Relaxed structures: I4/mmm Sr2ZnN2(001) on R-3m Ba2NF(10-14)

2 cells of Sr2ZnN2(001) on 1 of Ba2NF(10-14), with [010] along [1-210]; the film is strained by +4.3% and +3.5% in the plane and −1.3% along its normal. The learned potential PET-MAD placed the film on the substrate, for up to three pairs of terminations. DFT then relaxed up to 6 Å on each side of the interface, with the rest of the substrate held and the rest of the film rigid, and the same atoms of each slab alone.

The interface (16 Ba, 8 F, 24 N, 16 Sr and 8 Zn atoms), relaxed in r2SCAN+rVV10:
72
Lattice="3.9768 0 0 0 8.0153 0 0 0 60.48" pbc="T T F"
Ba 0.005 0.511 7.525
F 2.002 6.34 7.713
Ba 3.97 4.147 7.752
N 1.993 2.205 7.874
F 0.005 0.23 10.32
Ba 1.984 2.364 10.416
N 0 4.272 10.436
Ba 1.987 6.12 10.54
Ba 0 4.276 13.239
F 1.988 2.158 13.319
N 1.988 6.165 13.319
Ba 0 0.039 13.399
N 0 0.123 16.142
F 0 4.131 16.142
Ba 1.988 6.249 16.062
Ba 1.988 2.012 16.222
Ba 0 0.207 18.884
N 1.988 2.096 18.965
Ba 0 3.985 19.045
F 1.988 6.104 18.965
Ba 1.988 2.18 21.707
F 0 0.061 21.788
N 0 4.069 21.788
Ba 1.988 5.958 21.868
Ba 0.003 4.126 24.511
F 2 1.988 24.644
N 2 5.991 24.559
Ba 0.009 7.865 24.709
Ba 2.001 6.07 27.434
Ba 2.002 1.815 27.497
N 0.015 8.011 27.46
F 0.015 3.95 27.608
Sr 0.017 7.933 29.998
Sr 0.017 3.943 30.071
N 2.002 1.986 30.178
N 2.002 5.874 30.196
Zn 2.013 1.943 32
Zn 2.013 5.905 32.015
N 2.025 1.911 33.816
N 2.025 5.925 33.832
Sr 0.033 3.919 34.011
Sr 0.033 7.923 33.995
Sr 2.023 1.912 36.3
Sr 2.023 5.919 36.3
N 0.035 3.916 36.477
N 0.035 7.924 36.477
Zn 0.036 3.916 38.302
Zn 0.036 7.923 38.302
N 0.035 3.916 40.127
N 0.035 7.924 40.127
Sr 2.023 1.911 40.304
Sr 2.023 5.919 40.304
Sr 0.035 3.915 42.607
Sr 0.035 7.923 42.607
N 2.023 1.912 42.784
N 2.023 5.92 42.784
Zn 2.024 1.912 44.609
Zn 2.024 5.919 44.609
N 2.024 1.913 46.434
N 2.024 5.92 46.434
Sr 0.035 3.915 46.611
Sr 0.035 7.923 46.611
Sr 2.022 1.911 48.905
Sr 2.022 5.919 48.905
N 0.037 3.917 49.076
N 0.037 7.924 49.076
Zn 0.039 3.918 50.897
Zn 0.039 7.926 50.897
N 0.039 3.919 52.719
N 0.039 7.926 52.719
Sr 2.03 1.915 52.958
Sr 2.03 5.923 52.958

The strained slab of I4/mmm Sr2ZnN2(001) alone (16 N, 16 Sr and 8 Zn atoms), relaxed in r2SCAN+rVV10:
40
Lattice="3.9768 0 0 0 8.0153 0 0 0 38.4" pbc="T T F"
Sr 3.936 3.864 7.743
Sr 0.092 7.873 7.742
N 2.038 1.728 7.931
N 1.943 5.732 7.933
Zn 2.032 1.846 9.751
Zn 2.009 5.853 9.751
N 2.036 1.919 11.569
N 2.047 5.927 11.569
Sr 0.048 3.889 11.75
Sr 0.042 7.896 11.75
Sr 2.037 1.895 14.045
Sr 2.037 5.903 14.045
N 0.05 3.9 14.222
N 0.05 7.907 14.222
Zn 0.05 3.899 16.047
Zn 0.05 7.907 16.047
N 0.05 3.9 17.872
N 0.05 7.907 17.872
Sr 2.038 1.895 18.05
Sr 2.038 5.902 18.05
Sr 0.049 3.899 20.352
Sr 0.049 7.907 20.352
N 2.038 1.896 20.529
N 2.038 5.904 20.529
Zn 2.039 1.895 22.354
Zn 2.039 5.903 22.354
N 2.038 1.896 24.179
N 2.038 5.904 24.179
Sr 0.05 3.898 24.356
Sr 0.05 7.906 24.356
Sr 2.036 1.895 26.65
Sr 2.036 5.902 26.65
N 0.051 3.9 26.821
N 0.051 7.908 26.821
Zn 0.054 3.901 28.642
Zn 0.054 7.909 28.642
N 0.053 3.902 30.464
N 0.053 7.91 30.464
Sr 2.044 1.899 30.703
Sr 2.044 5.906 30.703
